Relaxed surfaces of PbBiO2Cl (Cmcm)

Miller indices refer to the conventional cell with roughly a = 5.7 Å, b = 12.6 Å, c = 5.6 Å. A slab's termination, or an adsorbate's site, needn't be the most stable one. Unless it was free, the lattice is the bulk crystal's, which may come from another functional.

A (010) slab (4 Bi, 4 Cl, 8 O and 4 Pb atoms), relaxed in r2SCAN:
20
Lattice="5.5966 0 0 0 5.6529 0 0 0 26.8396" pbc="T T F"
Cl 1.399 0 7.634
Pb 4.197 0 8.964
Bi 1.399 2.826 9.201
O 2.817 1.505 10.302
O 5.578 1.505 10.302
O 2.817 4.148 10.302
O 5.578 4.148 10.302
Bi 4.197 2.826 11.434
Pb 1.399 0 11.596
Cl 4.197 0 13.36
Cl 1.399 2.826 13.479
Pb 4.197 2.826 15.244
Bi 1.399 0 15.406
O 0.019 1.321 16.538
O 2.779 1.321 16.538
O 0.019 4.332 16.538
O 2.779 4.332 16.538
Bi 4.197 0 17.639
Pb 1.399 2.826 17.876
Cl 4.197 2.826 19.205

A (130) slab (8 Bi, 8 Cl, 16 O and 8 Pb atoms), relaxed in r2SCAN:
40
Lattice="5.5966 0 0 0 10.535 0 0 0 26.2994" pbc="T T F"
Bi 1.399 7.476 7.278
O 0.054 5.736 7.433
O 2.745 5.736 7.433
Cl 1.399 0.238 7.589
Pb 1.399 3.967 7.701
Pb 4.197 10.002 8.696
O 2.81 7.949 8.87
O 5.585 7.949 8.87
Cl 4.197 2.782 8.995
Bi 4.197 6.176 8.993
Cl 1.399 4.822 10.481
Bi 1.399 1.481 10.576
O 2.811 10.302 10.695
O 5.584 10.302 10.695
Pb 1.399 8.341 10.824
Pb 4.197 3.884 12.077
O 2.805 1.922 12.275
O 5.59 1.922 12.275
Cl 4.197 7.296 12.284
Bi 4.197 0.185 12.367
Bi 1.399 6.045 13.932
O 0.007 4.307 14.025
O 2.792 4.307 14.025
Cl 1.399 9.469 14.015
Pb 1.399 2.346 14.223
Pb 4.197 8.423 15.475
O 0.013 6.463 15.604
O 2.786 6.463 15.604
Bi 4.197 4.749 15.723
Cl 4.197 1.407 15.818
Bi 1.399 0.053 17.307
Cl 1.399 3.448 17.304
O 0.012 8.816 17.43
O 2.787 8.816 17.43
Pb 1.399 6.762 17.603
Pb 4.197 2.263 18.599
Cl 4.197 5.992 18.711
O 2.852 0.494 18.866
O 5.543 0.494 18.866
Bi 4.197 9.289 19.022

A (010) slab (6 Bi, 6 Cl, 12 O and 6 Pb atoms), relaxed in r2SCAN with the first 12 atoms held:
30
Lattice="5.5966 0 0 0 5.6529 0 0 0 33.0915" pbc="T T F"
Cl 4.197 0 13.358
Cl 1.399 2.826 13.482
Pb 4.197 2.826 15.213
Bi 1.399 0 15.443
O 0 1.338 16.546
O 2.798 1.338 16.546
O 0 4.315 16.546
O 2.798 4.315 16.546
Bi 4.197 0 17.649
Pb 1.399 2.826 17.879
Cl 4.197 2.826 19.61
Cl 1.399 0 19.734
Cl 1.399 0 7.634
Pb 4.197 0 8.964
Bi 1.399 2.826 9.2
O 2.817 1.505 10.301
O 5.578 1.505 10.301
O 2.817 4.148 10.301
O 5.578 4.148 10.301
Bi 4.197 2.826 11.432
Pb 1.399 0 11.598
Pb 4.197 0 21.494
Bi 1.399 2.826 21.66
O 0.019 1.505 22.79
O 2.779 1.505 22.79
O 0.019 4.148 22.79
O 2.779 4.148 22.79
Bi 4.197 2.826 23.892
Pb 1.399 0 24.127
Cl 4.197 0 25.457
